Relaxed structures from a DFT study of an O vacancy near the interface of amorphous Al2O3 on amorphous InGaZnO4

They can include metastable forms and reference structures, such as a clean host or a free molecule. Learned potentials proposed many of the starting structures, and made any amorphous part.

A reaction's end (Al52Ga20HIn20O157Zn20, charge +1), relaxed in r2SCAN:
270
Lattice="11 0 0 0 11 0 0 0 25.6374" pbc="T T T"
O 7.617 9.544 0.229
O 0.328 9.978 0.246
Ga 8.316 3.807 0.341
In 2.602 3.98 0.502
O 5.723 7.228 0.634
Zn 7.014 0.318 0.709
Zn 3.628 0.566 0.692
Ga 5.719 5.342 1.099
O 8.99 5.373 1.128
In 3.603 7.548 1.073
O 1.426 7.766 1.145
In 9.448 9.138 1.074
O 5.933 3.272 1.19
In 10.978 6.193 1.212
O 3.865 5.422 1.314
O 3.145 2.239 1.634
O 9.106 2.694 1.614
Zn 0.001 2.936 1.647
O 3.383 9.832 1.578
O 0.457 1.022 1.754
Zn 1.506 9.687 1.862
O 0.956 4.499 2.189
O 5.839 0.323 2.337
O 8.815 10.662 2.455
Ga 5.816 2.152 2.587
O 9.648 7.592 2.561
O 6.395 5.585 2.892
Zn 8.457 5.855 2.99
Ga 10.395 0.348 3.086
O 4.3 7.709 3.094
Ga 2.85 2.042 3.421
Zn 8.85 2.898 3.514
O 0.407 9.759 3.499
In 4.299 9.89 3.478
O 1.026 6.732 3.712
O 7.17 2.098 3.847
O 4.597 2.701 3.896
Zn 4.977 4.713 3.999
Ga 1.335 4.883 3.983
Ga 10.733 8.023 4.006
O 2.917 0.363 4.103
In 7.388 10.936 4.139
Zn 2.854 7.14 4.249
O 9.331 4.566 4.28
In 6.025 7.329 4.322
O 1.642 3.007 4.366
O 6.048 9.391 4.439
O 10.102 1.486 4.498
O 3.19 5.21 4.583
O 7.923 6.901 5.03
Zn 1.628 10.233 5.023
O 2.955 8.846 5.127
Ga 5.673 2.407 5.523
O 8.766 10.051 5.479
O 6.132 4.217 5.563
Zn 0.086 2.95 5.652
O 10.652 8.133 5.814
O 6.519 0.859 5.936
O 0.815 4.882 5.883
In 8.233 4.979 5.98
O 5.064 6.816 6.157
In 2.752 4.015 6.374
In 9.745 0.541 6.497
O 4.083 2.291 6.59
In 8.643 8.242 6.63
Zn 0.24 6.487 6.73
O 0.804 10.735 6.708
In 3.832 8.26 6.938
O 9.673 2.615 7.036
Zn 2.662 0.894 7.141
O 1.438 2.502 7.171
Zn 5.597 5.347 7.4
O 9.373 6.273 7.402
O 4.089 10.365 7.358
O 1.715 7.611 7.584
In 6.258 10.816 7.687
O 7.391 4.405 7.815
O 6.985 8.816 7.828
Ga 0.743 9.214 7.794
O 3.928 4.472 8.049
O 8.355 0.388 8.122
In 8.035 2.522 8.523
Ga 4.323 2.667 8.547
O 10.04 8.976 8.539
O 6.007 1.853 8.634
In 0.187 2.983 8.798
Zn 8.542 5.44 9.036
O 4.132 8.257 9.044
O 3.229 1.136 9.146
O 5.839 6.025 9.314
O 1.841 9.697 9.281
Ga 3.765 10.144 9.265
O 10.846 1.043 9.5
Zn 2.179 7.535 9.556
In 6.239 8.058 9.625
O 9.404 3.748 9.681
O 5.568 10.386 9.906
O 1.66 3.774 10.02
Ga 9.928 7.817 10.042
In 9.249 10.862 9.956
Zn 1.528 0.435 10.096
O 8.255 6.997 10.196
O 0.413 6.816 10.32
O 4.489 3.331 10.386
Ga 4.588 5.198 10.353
Zn 6.02 1.363 10.565
O 7.99 1.459 10.585
O 3.103 6.344 10.794
Ga 2.841 2.853 11.208
O 9.706 9.284 11.218
In 1.139 5.191 11.55
O 3.295 9.329 11.578
O 2.056 1.276 11.713
In 9.13 2.739 11.787
Zn 7.454 6.173 11.92
O 5.822 8.378 11.856
Ga 4.164 7.426 11.952
Zn 5.002 10.283 12.037
O 5.329 5.837 12.063
O 5.107 1.217 12.236
O 10.93 3.538 12.302
O 8.064 4.463 12.406
O 2.82 4.12 12.521
O 10.028 0.954 12.851
Ga 9.72 8.797 12.995
Ga 2.154 9.138 13.015
Ga 0.83 1.225 13.082
O 8.195 7.663 13.135
O 0.519 8.198 13.27
Zn 4.344 4.707 13.439
O 3.274 7.66 13.545
O 0.647 5.533 13.593
Ga 5.881 1.923 13.721
O 7.716 2.129 13.675
Ga 6.606 8.392 13.667
O 5.994 10.11 13.917
O 1.571 10.653 13.891
Al 0.091 3.923 14.084
Al 7.746 3.987 14.077
O 5.841 3.733 14.158
O 1.03 2.439 14.396
O 9.449 9.731 14.506
Al 0.688 6.936 14.554
In 9.028 0.832 14.833
O 9.453 3.781 14.855
O 7.449 5.53 15.037
O 5.735 7.66 15.217
O 5.108 1.276 15.341
O 4.144 5.717 15.3
Al 3.711 7.561 15.341
O 3.461 9.519 15.274
Al 4.971 10.494 15.289
O 10.236 7.16 15.515
Al 1.947 10.445 15.628
O 2.021 6.855 15.673
Al 5.826 5.563 15.846
O 3.125 3.404 15.911
O 0.73 4.306 16.036
Al 8.672 6.431 16.01
Al 9.891 8.888 15.986
Al 2.481 5.079 16.079
Al 1.457 2.522 16.15
O 2.299 0.968 16.36
O 8.254 8.185 16.4
O 0.534 9.603 16.364
Al 4.606 2.655 16.469
O 10.729 1.965 16.707
Al 9.9 3.593 16.675
O 5.766 3.999 16.842
O 5.542 9.773 16.812
Al 6.551 8.189 16.889
O 8.168 2.794 17.203
O 8.956 5.14 17.203
O 6.62 6.354 17.342
O 3.966 7.666 17.301
Al 8.337 1.091 17.48
H 6.407 10.811 17.544
Al 7.33 4.257 17.657
O 2.784 10.156 17.831
O 2.541 5.264 17.852
Al 4.227 9.27 17.934
O 4.39 1.775 18.02
Al 1.021 9.606 18.127
Al 2.637 1.006 18.219
O 1.704 2.64 18.153
O 6.972 0.192 18.256
Al 2.758 6.899 18.384
O 10.408 3.604 18.547
Al 10.986 1.877 18.63
O 1.402 7.964 18.591
O 10.261 9.156 18.625
Al 1.215 4.353 18.701
O 6.691 8.461 18.681
O 0.938 0.265 18.846
O 9.443 0.897 18.818
O 0.18 5.806 18.971
Al 7.223 6.763 19.104
Al 9.512 5.088 19.238
O 7.5 4.753 19.347
O 8.96 6.863 19.293
Al 10.704 7.487 19.307
Al 4.893 1.677 19.716
O 4.607 9.393 19.686
Al 9.554 10.379 19.688
Al 6.491 9.941 19.785
O 3.52 6.8 19.989
O 3.292 0.862 20.08
O 1.957 4.314 20.39
O 6.008 6.435 20.363
O 0.515 2.001 20.475
O 5.91 2.932 20.497
O 8.088 10.074 20.496
O 5.873 0.501 20.622
Al 1.016 0.292 20.743
Al 6.176 4.708 20.832
Al 4.925 7.797 20.785
O 1.955 9.722 20.812
O 9.789 4.772 20.98
Al 3.639 10.27 21.033
Al 2.99 5.556 21.116
O 0.044 7.529 21.052
O 10.459 10.522 21.146
Al 1.359 3.073 21.514
O 6.244 8.844 21.479
O 4.411 4.674 21.703
Al 6.691 1.729 21.792
Al 0.066 5.835 21.839
Al 1.578 8.217 21.796
O 3.662 8.452 21.987
Al 7.661 9.651 22.148
O 1.849 6.397 22.166
O 8.32 2.428 22.255
O 7.209 4.926 22.335
Al 8.892 4.282 22.429
O 2.758 2.535 22.527
O 1.116 0.501 22.55
O 3.98 0.019 22.699
O 0.512 4.074 22.664
O 7.032 0.164 22.946
Al 4.21 3.436 22.946
Al 10.655 10.329 22.91
O 9.108 9.146 23.041
O 5.663 2.43 23.117
O 9.809 5.992 23.133
Al 2.574 0.928 23.313
O 0.779 8.917 23.305
O 5.064 6.581 23.506
Al 4.177 8.042 23.63
Al 6.591 5.848 23.727
Al 5.431 10.919 23.739
Al 9.313 7.525 23.8
Al 8.78 1.815 23.88
O 10.073 0.623 24.19
O 9.365 3.609 24.224
O 7.608 7.238 24.212
O 5.402 9.22 24.268
Al 0.146 4.017 24.356
O 4.127 3.54 24.705
O 2.858 8.114 24.759
O 2.231 0.595 24.969
Al 5.773 2.702 25.031
Al 1.075 8.448 25.038
O 6.71 4.675 25.098
O 5.257 0.879 25.23
O 7.557 2.012 25.171
O 1.033 5.228 25.245
Al 6.589 8.297 25.22
O 10.299 7.718 25.266
O 0.655 2.647 25.355
Al 0.524 0.807 25.516

A reaction's end (Al52Ga20HIn20O157Zn20, charge +1), relaxed in HSE06:
270
Lattice="11 0 0 0 11 0 0 0 25.6374" pbc="T T T"
O 7.564 9.459 0.213
O 0.239 9.894 0.221
Ga 8.281 3.748 0.303
In 2.569 3.948 0.493
O 5.666 7.187 0.608
Zn 6.896 0.221 0.653
Zn 3.515 0.544 0.66
In 9.39 9.063 1.048
Ga 5.67 5.309 1.057
O 8.961 5.325 1.065
In 10.938 6.121 1.138
In 3.554 7.517 1.063
O 1.371 7.702 1.104
O 5.832 3.222 1.163
O 3.82 5.395 1.281
O 3.043 2.203 1.636
O 9.065 2.681 1.61
Zn 10.978 2.876 1.616
O 3.318 9.814 1.586
O 0.369 0.943 1.719
Zn 1.44 9.636 1.814
O 0.909 4.469 2.178
O 5.806 0.286 2.326
O 9.654 7.523 2.512
O 8.793 10.553 2.485
Ga 5.802 2.107 2.558
O 6.369 5.578 2.839
Zn 8.43 5.795 2.922
Ga 10.359 0.28 3.087
O 4.282 7.71 3.066
Ga 2.848 2.019 3.439
Zn 8.85 2.857 3.52
O 0.406 9.717 3.491
In 4.256 9.885 3.466
O 1.07 6.712 3.705
O 7.151 2.061 3.816
O 4.602 2.672 3.875
Ga 10.746 7.965 3.943
Zn 4.999 4.678 3.966
Ga 1.353 4.873 3.964
In 7.372 10.91 4.13
O 2.902 0.355 4.161
O 9.305 4.553 4.253
Zn 2.882 7.119 4.272
In 6.004 7.337 4.274
O 1.641 3.012 4.354
O 6.013 9.395 4.414
O 10.11 1.45 4.484
O 3.218 5.184 4.563
O 7.885 6.909 4.986
Zn 1.592 10.17 5.047
O 2.964 8.829 5.14
Ga 5.742 2.421 5.485
O 6.186 4.23 5.514
O 8.738 10.079 5.505
Zn 0.154 2.95 5.668
O 10.62 8.117 5.736
O 0.872 4.92 5.901
In 8.254 5.022 5.944
O 6.617 0.902 5.954
O 5.063 6.855 6.124
In 2.815 4.061 6.377
In 9.771 0.54 6.49
In 8.636 8.232 6.533
O 4.183 2.355 6.579
Zn 0.285 6.561 6.723
O 0.808 10.737 6.742
In 3.877 8.311 6.936
O 9.773 2.606 7.045
Zn 2.807 0.956 7.078
O 1.539 2.538 7.176
O 4.196 10.408 7.294
Zn 5.654 5.41 7.365
O 9.381 6.34 7.362
O 1.725 7.718 7.645
In 6.412 10.84 7.679
O 7.451 4.442 7.779
O 7.085 8.837 7.817
O 4.018 4.518 8.014
Ga 0.828 9.335 7.964
O 8.478 0.438 8.181
In 8.124 2.576 8.501
Ga 4.456 2.739 8.548
O 6.118 1.901 8.666
In 0.285 3.064 8.776
O 10.177 9.121 8.775
Zn 8.543 5.569 9.005
O 4.222 8.341 9.029
O 3.379 1.198 9.092
Ga 3.918 10.243 9.181
O 5.975 6.134 9.274
O 2.018 9.816 9.357
O 10.987 1.188 9.627
O 9.48 3.851 9.61
Zn 2.283 7.626 9.602
In 6.322 8.162 9.643
O 5.719 10.39 9.822
O 1.678 3.952 10.018
In 9.419 10.958 10.036
Zn 1.713 0.581 10.096
O 8.358 7.076 10.286
Ga 10.009 7.957 10.259
O 4.555 3.463 10.377
Ga 4.748 5.319 10.353
O 0.53 6.998 10.488
Zn 6.181 1.275 10.562
O 8.128 1.555 10.598
O 3.259 6.431 10.769
Ga 2.892 3.083 11.164
O 9.715 9.418 11.419
In 9.296 2.929 11.625
In 1.236 5.379 11.643
O 2.279 1.447 11.694
O 3.385 9.339 11.861
O 5.477 5.939 12.042
Zn 7.585 6.268 12.018
Ga 4.239 7.511 12.011
O 5.9 8.497 12.015
O 5.322 1.188 12.259
O 0.014 3.727 12.284
Zn 5.011 10.319 12.339
O 8.146 4.486 12.422
O 2.847 4.266 12.546
O 10.211 1.099 12.684
Ga 1.036 1.289 13.001
Ga 9.765 9.016 13.233
O 8.313 7.783 13.307
Ga 2.285 9.101 13.341
Zn 4.403 4.862 13.418
O 3.241 7.348 13.526
O 0.508 8.332 13.533
Ga 5.982 1.982 13.731
O 0.594 5.652 13.694
Ga 6.683 8.448 13.806
O 1.569 10.769 13.903
O 7.814 2.115 13.952
O 5.906 3.79 14.011
Al 0.093 4.021 14.069
Al 7.778 4.015 14.08
O 6.278 10.202 14.143
O 0.944 2.48 14.363
In 9.54 1.172 14.677
Al 0.624 7.009 14.726
O 9.475 3.791 14.843
O 9.447 10.038 14.766
O 7.474 5.555 15.041
O 3.142 9.233 15.118
O 5.729 7.595 15.242
O 4.13 5.681 15.339
Al 3.644 7.495 15.332
O 5.306 1.45 15.427
Al 1.969 10.438 15.639
O 10.191 7.245 15.714
Al 6.047 10.902 15.713
O 3.068 3.394 15.839
Al 5.831 5.672 15.817
O 1.982 6.774 15.785
Al 1.427 2.514 16.099
O 0.675 4.248 16.106
Al 2.462 5.048 16.093
Al 8.603 6.501 16.091
Al 9.848 8.977 16.219
H 7.639 0.277 16.348
O 2.259 0.987 16.325
O 8.156 8.274 16.382
O 0.524 9.645 16.366
O 10.519 1.851 16.473
Al 4.579 2.765 16.452
Al 9.846 3.575 16.657
O 5.734 4.096 16.782
O 5.509 9.722 16.842
Al 6.485 8.184 16.948
O 8.027 2.747 17.2
O 8.914 5.1 17.184
O 6.679 6.367 17.349
O 3.963 7.634 17.315
Al 7.278 4.291 17.61
O 2.744 10.159 17.729
Al 7.827 1.166 17.853
O 2.523 5.183 17.867
Al 4.175 9.268 17.894
O 4.274 1.938 17.963
O 1.52 2.556 18.064
Al 1.021 9.567 18.073
Al 2.628 1.036 18.163
Al 2.723 6.848 18.342
O 10.146 9.066 18.439
O 10.286 3.475 18.488
O 6.433 0.502 18.646
Al 10.867 1.762 18.632
Al 1.145 4.282 18.634
O 1.36 7.927 18.562
O 9.293 0.752 18.696
O 6.703 8.457 18.726
O 0.838 0.179 18.818
O 0.098 5.713 18.857
Al 7.189 6.749 19.149
Al 9.438 5.02 19.203
Al 10.685 7.399 19.239
O 7.455 4.71 19.318
O 8.93 6.812 19.294
Al 5.074 1.487 19.508
Al 9.462 10.246 19.618
O 4.53 9.313 19.658
Al 6.347 9.918 19.823
O 3.311 0.856 19.905
O 3.443 6.715 19.957
O 1.845 4.224 20.342
O 5.934 6.352 20.345
O 0.417 1.892 20.43
O 5.977 2.774 20.454
O 7.978 10.146 20.485
Al 0.949 0.176 20.703
Al 6.131 4.593 20.796
Al 4.833 7.726 20.761
O 2.03 9.729 20.827
O 5.552 0.326 20.885
O 9.749 4.694 20.929
O 0.085 7.454 20.966
O 10.425 10.327 21.044
Al 3.719 10.422 20.965
Al 2.925 5.447 21.061
O 6.198 8.755 21.446
Al 1.26 2.978 21.47
O 4.35 4.536 21.629
Al 6.586 1.641 21.827
Al 0.032 5.767 21.797
Al 1.633 8.152 21.758
O 3.594 8.261 21.996
O 1.799 6.271 22.14
Al 7.577 9.606 22.129
O 8.246 2.331 22.245
O 7.168 4.837 22.297
Al 8.857 4.192 22.389
O 0.969 0.447 22.507
O 2.652 2.441 22.498
O 0.403 3.963 22.624
O 3.833 10.924 22.754
Al 4.114 3.338 22.914
Al 10.581 10.221 22.851
O 6.969 0.089 22.992
O 9.043 9.063 22.971
O 5.579 2.367 23.121
O 9.759 5.933 23.064
Al 2.429 0.836 23.296
O 0.738 8.837 23.254
O 5.017 6.456 23.538
Al 4.129 7.918 23.625
Al 6.557 5.756 23.697
Al 5.325 10.839 23.723
Al 9.262 7.451 23.752
Al 8.691 1.724 23.866
O 9.973 0.516 24.158
O 9.292 3.538 24.193
O 7.561 7.16 24.173
O 5.35 9.131 24.226
Al 0.082 3.908 24.322
O 4.04 3.464 24.676
O 2.812 8.048 24.753
O 2.108 0.513 24.951
Al 5.697 2.639 25.017
Al 1.021 8.384 24.997
O 6.668 4.611 25.089
O 5.173 0.804 25.217
O 7.485 1.951 25.167
O 0.985 5.109 25.209
O 10.25 7.648 25.212
Al 6.541 8.22 25.175
O 0.542 2.546 25.324
Al 0.404 0.724 25.489

A reaction's end (Al52Ga20HIn20O157Zn20, charge +1), relaxed in HSE06:
270
Lattice="11 0 0 0 11 0 0 0 25.6374" pbc="T T T"
O 7.588 9.47 0.208
O 0.269 9.905 0.222
Ga 8.316 3.759 0.3
In 2.601 3.948 0.483
O 5.702 7.199 0.632
Zn 6.931 0.234 0.655
Zn 3.549 0.545 0.65
In 9.412 9.073 1.042
Ga 5.695 5.313 1.06
O 8.992 5.33 1.081
In 3.581 7.519 1.057
O 1.396 7.71 1.113
O 5.845 3.225 1.16
In 10.965 6.131 1.151
O 3.844 5.397 1.285
O 3.063 2.204 1.631
O 9.091 2.683 1.607
Zn 0.001 2.88 1.608
O 3.337 9.817 1.579
O 0.397 0.949 1.719
Zn 1.458 9.644 1.819
O 0.924 4.466 2.187
O 5.816 0.29 2.322
O 9.647 7.54 2.519
O 8.797 10.572 2.468
Ga 5.802 2.114 2.556
O 6.373 5.571 2.855
Zn 8.439 5.804 2.927
Ga 10.362 0.296 3.072
O 4.279 7.705 3.07
Ga 2.837 2.019 3.428
Zn 8.846 2.865 3.508
O 0.397 9.723 3.485
In 4.263 9.883 3.458
O 1.041 6.706 3.709
O 7.153 2.068 3.809
O 4.592 2.671 3.872
Zn 4.973 4.683 3.96
Ga 1.339 4.863 3.972
Ga 10.734 7.978 3.951
O 2.904 0.35 4.138
In 7.364 10.916 4.107
Zn 2.859 7.115 4.243
O 9.287 4.552 4.267
In 5.998 7.332 4.278
O 1.643 2.999 4.379
O 6.012 9.392 4.411
O 10.106 1.455 4.48
O 3.196 5.183 4.577
O 7.874 6.904 5.003
Zn 1.592 10.187 5.022
O 2.939 8.823 5.123
Ga 5.687 2.414 5.49
O 6.137 4.221 5.53
O 8.72 10.072 5.49
Zn 0.117 2.951 5.68
O 10.606 8.117 5.75
O 6.574 0.899 5.93
O 0.837 4.902 5.892
In 8.219 5.008 5.949
O 5.053 6.84 6.124
In 2.771 4.032 6.382
In 9.739 0.539 6.47
In 8.62 8.232 6.541
O 4.128 2.319 6.592
Zn 0.244 6.531 6.717
O 0.796 10.736 6.721
In 3.83 8.275 6.911
Zn 2.712 0.943 7.098
O 9.73 2.582 7.055
O 1.478 2.536 7.205
Zn 5.606 5.355 7.349
O 4.166 10.385 7.282
O 9.35 6.322 7.374
O 1.692 7.681 7.622
In 6.341 10.84 7.645
O 7.42 4.407 7.778
O 7.036 8.853 7.791
Ga 0.78 9.295 7.898
O 3.969 4.477 8.033
O 8.41 0.418 8.15
In 8.081 2.548 8.518
Ga 4.383 2.691 8.568
O 6.059 1.854 8.678
O 10.108 9.075 8.688
In 0.217 3.007 8.828
Zn 8.537 5.498 9.013
O 4.174 8.307 8.997
O 3.303 1.146 9.104
Ga 3.84 10.204 9.147
O 5.893 6.073 9.254
O 1.946 9.768 9.318
In 6.261 8.089 9.549
O 10.935 1.105 9.629
Zn 2.213 7.604 9.599
O 9.413 3.789 9.654
O 5.606 10.34 9.902
O 1.626 3.904 10.034
In 9.349 10.891 9.971
Zn 1.647 0.493 10.16
O 8.27 7.077 10.218
Ga 9.947 7.91 10.173
Ga 4.65 5.271 10.333
O 4.48 3.404 10.397
O 0.442 6.929 10.434
Zn 6.143 1.277 10.575
O 8.089 1.477 10.61
O 3.186 6.405 10.752
Ga 2.81 3.027 11.21
O 9.726 9.368 11.361
In 1.138 5.319 11.625
O 2.142 1.411 11.74
In 9.171 2.802 11.792
O 3.255 9.264 11.773
O 5.422 5.94 11.998
Zn 7.52 6.27 11.97
Ga 4.177 7.471 12.004
Zn 4.883 10.297 12.004
O 5.789 8.54 12.143
O 5.278 1.117 12.276
O 10.935 3.647 12.289
O 8.131 4.538 12.411
O 2.803 4.276 12.531
O 10.087 1.077 12.99
Ga 0.921 1.263 13.115
Ga 9.784 8.858 13.143
O 8.277 7.732 13.241
Ga 2.276 9.088 13.348
Zn 4.336 4.883 13.438
O 3.22 7.327 13.537
O 0.512 8.283 13.516
Ga 5.933 2.003 13.703
O 7.766 2.223 13.724
O 0.515 5.624 13.67
Ga 6.658 8.444 13.818
O 1.568 10.74 13.92
O 5.845 3.819 14.024
Al 0.066 3.978 14.067
Al 7.74 4.066 14.058
O 1.058 2.551 14.37
O 6.877 10.167 14.382
Al 0.639 6.962 14.722
H 8.407 9.903 14.709
O 9.414 9.836 14.754
O 9.452 3.746 14.878
In 9.212 1.217 14.963
O 7.487 5.569 15.054
O 3.173 9.235 15.096
Al 3.659 7.503 15.341
O 5.74 7.599 15.254
O 5.399 1.425 15.411
O 4.146 5.697 15.361
Al 2.021 10.454 15.643
O 10.236 7.215 15.746
Al 5.845 5.671 15.837
O 1.998 6.774 15.779
Al 6.354 10.991 15.834
O 3.12 3.413 15.861
Al 1.461 2.539 16.112
O 0.704 4.288 16.131
Al 2.492 5.055 16.121
Al 8.635 6.491 16.096
O 2.301 1.011 16.319
Al 4.643 2.76 16.418
O 8.202 8.239 16.426
Al 9.914 8.902 16.37
O 0.553 9.661 16.357
O 10.626 1.916 16.557
Al 9.909 3.623 16.703
O 5.792 4.088 16.78
O 5.587 9.754 16.812
Al 6.513 8.189 16.943
O 8.127 2.818 17.25
O 8.962 5.142 17.215
O 3.992 7.673 17.309
O 6.688 6.364 17.367
Al 7.319 4.327 17.634
Al 7.973 1.165 17.744
O 2.8 10.181 17.696
O 4.354 1.934 17.928
O 2.565 5.223 17.887
Al 4.246 9.314 17.862
Al 2.697 1.074 18.149
O 1.607 2.594 18.086
Al 1.092 9.606 18.059
Al 2.762 6.889 18.353
O 10.169 9.083 18.391
O 10.368 3.529 18.53
O 6.548 0.527 18.58
Al 10.938 1.798 18.608
O 1.397 7.972 18.572
O 9.374 0.798 18.725
Al 1.192 4.313 18.655
O 6.734 8.466 18.721
O 0.901 0.196 18.818
O 0.152 5.758 18.878
Al 9.492 5.058 19.222
Al 7.231 6.768 19.163
O 7.499 4.757 19.34
O 8.975 6.852 19.321
Al 10.731 7.429 19.261
Al 5.172 1.515 19.461
O 4.58 9.351 19.639
Al 9.515 10.283 19.604
Al 6.412 9.943 19.793
O 3.392 0.892 19.878
O 3.482 6.751 19.962
O 0.48 1.908 20.43
O 6.026 2.808 20.444
O 1.889 4.259 20.361
O 5.972 6.384 20.362
O 8.038 10.142 20.471
Al 0.996 0.195 20.7
O 5.637 0.358 20.837
Al 6.174 4.624 20.802
Al 4.873 7.764 20.752
O 2.099 9.765 20.834
O 9.796 4.727 20.945
Al 3.783 10.474 20.933
O 0.138 7.486 20.982
O 10.484 10.32 21.029
Al 2.972 5.481 21.072
O 6.231 8.791 21.443
Al 1.306 3 21.472
O 4.395 4.564 21.637
Al 6.633 1.671 21.811
Al 0.082 5.791 21.811
Al 1.691 8.18 21.766
O 3.638 8.259 22.005
Al 7.622 9.624 22.116
O 8.291 2.353 22.244
O 1.844 6.294 22.158
O 7.21 4.857 22.308
Al 8.901 4.213 22.395
O 1.005 0.459 22.507
O 2.696 2.451 22.494
O 0.447 3.977 22.633
O 3.896 10.953 22.727
Al 10.624 10.23 22.842
Al 4.155 3.352 22.907
O 7.013 0.107 22.98
O 9.083 9.078 22.967
O 5.625 2.386 23.113
O 9.806 5.95 23.08
Al 2.475 0.842 23.283
O 0.782 8.856 23.261
O 5.053 6.462 23.586
Al 4.162 7.923 23.632
Al 6.596 5.765 23.709
Al 5.373 10.847 23.715
Al 9.296 7.468 23.754
Al 8.724 1.733 23.863
O 10.009 0.528 24.154
O 9.329 3.551 24.201
O 7.598 7.172 24.181
O 5.378 9.142 24.23
Al 0.118 3.921 24.326
O 4.077 3.471 24.67
O 2.842 8.054 24.758
O 2.148 0.517 24.939
Al 5.73 2.644 25.012
Al 1.051 8.395 25.001
O 6.707 4.621 25.102
O 5.209 0.812 25.209
O 7.518 1.961 25.166
O 1.015 5.118 25.224
O 10.28 7.662 25.218
Al 6.566 8.225 25.178
O 0.584 2.555 25.325
Al 0.442 0.731 25.479
